Relaxed surfaces of Zn5O4F2 (Pnnm)

Miller indices refer to the conventional cell with roughly a = 17.0 Å, b = 4.6 Å, c = 3.2 Å. A slab's termination, or an adsorbate's site, needn't be the most stable one. Unless it was free, the lattice is the bulk crystal's, which may come from another functional.

A (100) slab (4 F, 8 O and 10 Zn atoms), relaxed in r2SCAN with the first 9 atoms held:
22
Lattice="3.223 0 0 0 4.7038 0 0 0 29.473" pbc="T T F"
O 1.612 1.479 12.489
Zn 0 0.333 12.595
Zn 1.612 2.726 14.013
O 0 3.803 14.148
F 1.612 1.207 15.325
Zn 0 0 15.926
F 1.612 3.497 16.527
O 0 0.901 17.704
Zn 1.612 1.978 17.839
F 0 1.613 6.742
Zn 1.612 2.338 7.581
F 0 3.689 8.075
O 1.612 1.458 9.359
Zn 0 0.37 9.473
Zn 1.612 2.69 10.908
O 0 3.834 11.003
Zn 0 4.366 19.248
O 1.612 3.223 19.356
O 0 0.87 20.873
Zn 1.612 2.001 20.973
Zn 0 4.143 22.201
O 1.612 3.262 22.46

A (100) slab (8 F, 16 O and 20 Zn atoms), relaxed in r2SCAN:
44
Lattice="3.223 0 0 0 9.4075 0 0 0 30.6501" pbc="T T F"
F 0 6.114 6.35
Zn 1.612 7.043 7.028
F 0 8.384 7.358
Zn 0 0.449 8.781
O 1.612 1.411 8.795
O 1.612 6.176 8.806
Zn 0 5.198 9.076
Zn 1.612 2.623 10.252
O 0 3.822 10.375
Zn 1.612 7.476 10.37
O 0 8.548 10.376
O 1.612 1.492 11.913
O 1.612 6.171 11.887
Zn 0 0.35 11.958
Zn 0 5.024 12.016
Zn 1.612 2.718 13.423
Zn 1.612 7.44 13.416
O 0 8.515 13.53
O 0 3.799 13.553
F 1.612 5.906 14.715
F 1.612 1.213 14.755
Zn 0 0 15.325
Zn 0 4.704 15.325
F 1.612 3.502 15.935
F 1.612 8.194 15.895
O 0 0.892 17.12
O 0 5.608 17.097
Zn 1.612 1.967 17.234
Zn 1.612 6.69 17.227
Zn 0 4.384 18.634
O 1.612 7.916 18.737
Zn 0 9.057 18.692
O 1.612 3.237 18.763
O 0 0.859 20.275
Zn 1.612 1.932 20.28
O 0 5.585 20.275
Zn 1.612 6.785 20.398
Zn 0 4.209 21.574
O 1.612 3.231 21.844
O 1.612 7.996 21.855
Zn 0 8.958 21.869
F 0 1.023 23.292
Zn 1.612 2.364 23.622
F 0 3.294 24.3

A (521) slab (28 F, 56 O and 70 Zn atoms), relaxed in r2SCAN:
154
Lattice="7.9798 0 0 -2.9418 19.2214 0 0 0 24.6136" pbc="T T F"
F 1.361 1.725 6.748
F 6.208 3.521 6.878
F 0.082 12.29 7.02
O 5.593 8.594 7.099
O 2.917 10.733 7.129
O 3.109 4.949 7.214
O 0.359 6.827 7.181
Zn 4.655 10.188 7.153
Zn 4.937 4.867 7.412
Zn 2.193 6.604 7.378
Zn -0.546 8.469 7.359
Zn 2.533 12.565 7.407
O 4.594 0.61 7.525
Zn -0.068 2.763 7.46
F 4.534 13.077 7.504
O 1.908 14.295 7.644
O 4.34 17.778 7.644
Zn 2.733 0.7 7.667
Zn 0.005 14.248 7.727
O -0.879 15.948 7.715
Zn 2.538 18.198 7.847
Zn 5.262 16.156 7.876
F 7.16 1.297 8.557
Zn 2.199 9.656 8.552
O 2.973 7.769 8.708
O 0.27 9.602 8.704
F 5.675 10.988 8.683
O 0.428 4.012 8.828
Zn 2.361 4.214 8.85
Zn -0.296 5.882 8.761
O 5.715 5.882 8.814
Zn 4.941 7.763 8.769
Zn -0.274 11.532 8.852
Zn 5.168 1.739 8.962
F 3.036 2.349 9.058
Zn -2.843 18.723 9.125
O -0.917 18.889 9.136
Zn 2.54 15.169 9.199
Zn -0.179 16.982 9.2
O 1.784 17.036 9.247
Zn 5.248 13.403 9.293
F 1.715 11.91 9.379
O -0.802 13.365 9.35
O 4.492 15.231 9.42
O 5.701 3.036 10.322
Zn -0.375 8.65 10.297
F 3.111 9.979 10.336
F 4.581 0.39 10.425
O 0.379 6.793 10.387
Zn 2.35 6.934 10.436
O 5.664 8.614 10.4
Zn -0.331 3.233 10.483
Zn 5.034 4.94 10.453
O 3.068 5.031 10.457
Zn 2.543 0.857 10.65
Zn 5.109 10.542 10.633
F 0.522 1.451 10.811
O 4.56 12.437 10.887
Zn -0.075 14.248 10.895
Zn 2.551 17.809 10.863
O 4.487 18.017 10.851
F -0.862 10.976 10.966
Zn 2.627 12.545 11.015
O 1.898 14.368 10.966
O -0.769 16.127 10.95
Zn 5.238 16.157 10.972
O 3.109 2.137 12.047
Zn 2.405 4.008 12.046
O 0.429 4.07 12.042
O 5.766 5.82 12.018
Zn 5.016 7.653 11.969
F 0.522 9.094 12.006
Zn 5.051 2.276 12.074
Zn -0.24 5.963 12.099
O 3.077 7.706 12.073
F -0.929 18.684 12.063
Zn 0 0 12.307
Zn 2.519 9.611 12.307
O 1.961 11.515 12.541
Zn 5.278 13.258 12.515
Zn -0.013 16.946 12.54
F 5.967 0.538 12.551
F 4.516 10.127 12.608
Zn 0.022 11.568 12.645
O -0.728 13.401 12.596
Zn 2.633 15.213 12.567
O 4.609 15.151 12.572
O 1.929 17.084 12.567
Zn -0.2 3.064 13.641
O 3.14 4.853 13.647
Zn 2.41 6.676 13.599
F 5.9 8.246 13.648
O 5.807 3.095 13.664
Zn 5.113 4.973 13.719
O 0.478 6.785 13.726
O 0.551 1.204 13.762
Zn 2.487 1.412 13.751
F 4.516 17.771 13.802
Zn -0.071 8.679 13.981
Zn 2.495 18.364 13.964
Zn 5.369 15.989 14.13
O -0.626 10.607 14.214
Zn 2.688 12.287 14.177
O 4.659 12.429 14.227
O 1.97 14.191 14.156
Zn 0.004 14.281 14.161
F 0.457 18.831 14.189
F 1.927 9.242 14.278
Zn 5.413 10.571 14.317
O -0.663 16.185 14.291
O 0.546 3.99 15.193
F 3.323 7.311 15.235
Zn -0.21 5.819 15.321
O 5.84 5.857 15.263
O 3.254 2.185 15.366
Zn 5.217 2.24 15.413
Zn 2.498 4.052 15.415
O 5.955 0.332 15.478
Zn 7.881 0.499 15.489
F 2.002 16.872 15.555
Zn -0.13 17.482 15.652
Zn 5.312 7.69 15.761
Zn 0.097 11.459 15.845
O -0.677 13.339 15.799
Zn 2.677 15.007 15.764
O 4.61 15.209 15.786
F -0.637 8.234 15.931
O 4.768 9.619 15.91
O 2.065 11.452 15.905
Zn 5.334 13.339 15.853
Zn 2.839 9.565 16.062
F -2.122 17.924 16.057
Zn -0.224 3.066 16.738
Zn 2.5 1.024 16.766
O 5.917 3.274 16.899
Zn 5.033 4.974 16.886
Zn 2.305 18.521 16.947
O 0.698 1.443 16.969
O 3.13 4.927 16.97
F 0.503 6.144 17.11
O 0.444 18.612 17.089
Zn 2.505 6.657 17.206
Zn 2.845 12.618 17.236
Zn 0.101 14.355 17.201
Zn 5.106 16.458 17.154
Zn 5.584 10.753 17.254
O 4.679 12.395 17.432
O 1.929 14.272 17.4
O 2.121 8.488 17.484
Zn 0.383 9.033 17.46
O -0.555 10.627 17.514
F 4.956 6.932 17.594
F -1.17 15.7 17.736
F 3.677 17.496 17.865

A (001) slab (16 F, 32 O and 40 Zn atoms), relaxed in r2SCAN:
88
Lattice="4.7038 0 0 0 16.7101 0 0 0 25.2206" pbc="T T F"
F 3.499 0.443 6.87
F 1.205 16.267 6.87
O 3.106 3.417 7.016
O 3.151 6.698 6.991
O 1.553 10.012 6.991
O 1.597 13.293 7.016
Zn 2.352 8.355 7.126
Zn 2.19 1.785 7.171
Zn 2.25 5.064 7.248
Zn 2.454 11.646 7.248
Zn 2.514 14.925 7.171
Zn 0 0 8.452
O 0.869 1.787 8.546
Zn 4.369 3.358 8.511
Zn 0.334 13.352 8.511
O 3.835 14.923 8.546
O 0.82 4.972 8.578
Zn 4.289 6.521 8.569
Zn 0.415 10.189 8.569
O 3.884 11.738 8.578
F 1.118 7.768 8.74
F 3.586 8.942 8.74
F 3.486 0.606 10.102
F 1.218 16.104 10.102
Zn 1.968 1.928 10.169
O 3.207 3.451 10.165
Zn 1.989 5.034 10.221
O 3.239 6.568 10.236
O 1.465 10.142 10.236
Zn 2.715 11.676 10.221
O 1.497 13.259 10.165
Zn 2.736 14.782 10.169
Zn 2.352 8.355 10.313
Zn 0 0 11.706
O 0.884 1.783 11.761
Zn 4.346 3.335 11.776
O 0.854 4.916 11.825
Zn 4.314 6.442 11.842
Zn 0.39 10.268 11.842
O 3.85 11.794 11.825
Zn 0.358 13.376 11.776
O 3.82 14.927 11.761
F 1.137 7.752 11.899
F 3.567 8.958 11.899
F 3.488 0.603 13.321
F 1.215 16.107 13.321
Zn 1.962 1.913 13.379
O 3.206 3.439 13.395
Zn 1.994 5.02 13.445
Zn 2.71 11.69 13.445
O 1.498 13.271 13.395
Zn 2.742 14.797 13.379
O 3.236 6.572 13.46
Zn 2.352 8.355 13.514
O 1.468 10.138 13.46
Zn 0 0 14.908
O 0.887 1.787 14.985
Zn 4.341 3.321 14.999
Zn 0.363 13.389 14.999
O 3.817 14.923 14.985
O 0.855 4.904 15.055
Zn 4.32 6.427 15.052
F 1.134 7.749 15.118
F 3.57 8.961 15.118
Zn 0.384 10.283 15.052
O 3.849 11.806 15.055
F 3.47 0.587 16.48
F 1.234 16.123 16.48
O 3.172 3.383 16.642
O 1.532 13.327 16.642
Zn 1.937 1.834 16.651
Zn 2.017 4.997 16.71
O 3.221 6.568 16.675
O 1.483 10.142 16.675
Zn 2.686 11.714 16.71
Zn 2.767 14.876 16.651
Zn 2.352 8.355 16.768
Zn 4.602 3.291 17.972
Zn 4.542 6.57 18.049
Zn 0.162 10.14 18.049
Zn 0.102 13.419 17.972
Zn 0 0 18.095
O 0.799 1.657 18.23
O 0.755 4.938 18.204
O 3.949 11.772 18.204
O 3.905 15.053 18.23
F 1.147 7.912 18.35
F 3.557 8.798 18.35

A (101) slab (16 F, 32 O and 40 Zn atoms), relaxed in r2SCAN:
88
Lattice="4.7038 0 0 0 17.0181 0 0 0 26.3711" pbc="T T F"
F 3.277 0.749 6.931
F 3.779 9.258 6.931
Zn 2.181 2.164 7.487
Zn 0.171 10.673 7.487
O 3.162 3.711 7.556
O 3.894 12.22 7.556
Zn 2.215 5.235 8.114
O 3.177 6.807 8.145
Zn 0.137 13.744 8.114
O 3.879 15.316 8.145
Zn 4.531 0.029 8.356
Zn 2.525 8.538 8.356
O 0.804 1.682 8.689
O 1.548 10.191 8.689
Zn 4.351 3.304 9.049
Zn 2.705 11.813 9.049
O 0.822 4.84 9.407
O 1.53 13.349 9.407
Zn 4.333 6.416 9.625
Zn 2.723 14.925 9.625
F 1.118 7.686 9.951
F 1.234 16.195 9.951
F 3.486 0.333 10.156
F 3.569 8.842 10.156
Zn 1.9 1.521 10.372
Zn 0.452 10.03 10.372
O 3.154 3.042 10.641
O 3.902 11.551 10.641
Zn 1.999 4.625 11.02
Zn 0.352 13.134 11.02
O 3.246 6.145 11.26
O 3.809 14.654 11.26
Zn 2.361 7.888 11.598
Zn 4.694 16.397 11.598
O 0.854 1.147 11.947
O 1.498 9.656 11.947
Zn 4.309 2.664 12.211
Zn 2.746 11.173 12.211
O 0.826 4.209 12.545
O 1.526 12.718 12.545
Zn 4.306 5.726 12.828
Zn 2.749 14.235 12.828
F 1.136 7.004 13.07
F 1.216 15.513 13.07
F 3.567 8.183 13.301
F 3.488 16.692 13.301
Zn 1.954 0.952 13.543
Zn 0.397 9.461 13.543
O 3.178 2.469 13.826
O 3.878 10.978 13.826
Zn 1.957 4.014 14.16
Zn 0.395 12.523 14.16
O 3.206 5.53 14.424
O 3.849 14.039 14.424
Zn 2.342 7.299 14.774
Zn 0.01 15.808 14.774
O 0.894 0.533 15.111
O 1.457 9.042 15.111
Zn 4.351 2.053 15.351
Zn 2.704 10.562 15.351
O 0.802 3.636 15.73
O 1.55 12.145 15.73
Zn 4.251 5.157 15.999
Zn 2.804 13.666 15.999
F 1.135 6.345 16.215
F 1.217 14.854 16.215
F 3.586 7.501 16.421
F 3.47 16.01 16.421
Zn 1.981 0.262 16.746
Zn 0.371 8.771 16.746
O 3.174 1.838 16.964
O 3.882 10.347 16.964
Zn 1.999 3.374 17.322
Zn 0.353 11.883 17.322
O 3.156 4.996 17.683
O 3.9 13.505 17.683
Zn 2.179 6.649 18.015
Zn 0.173 15.158 18.015
O 1.527 8.38 18.226
O 0.825 16.889 18.226
Zn 4.567 1.442 18.257
Zn 2.489 9.952 18.257
O 0.81 2.966 18.815
O 1.542 11.476 18.815
Zn 4.533 4.514 18.884
Zn 2.523 13.023 18.884
F 0.925 5.929 19.44
F 1.427 14.438 19.44
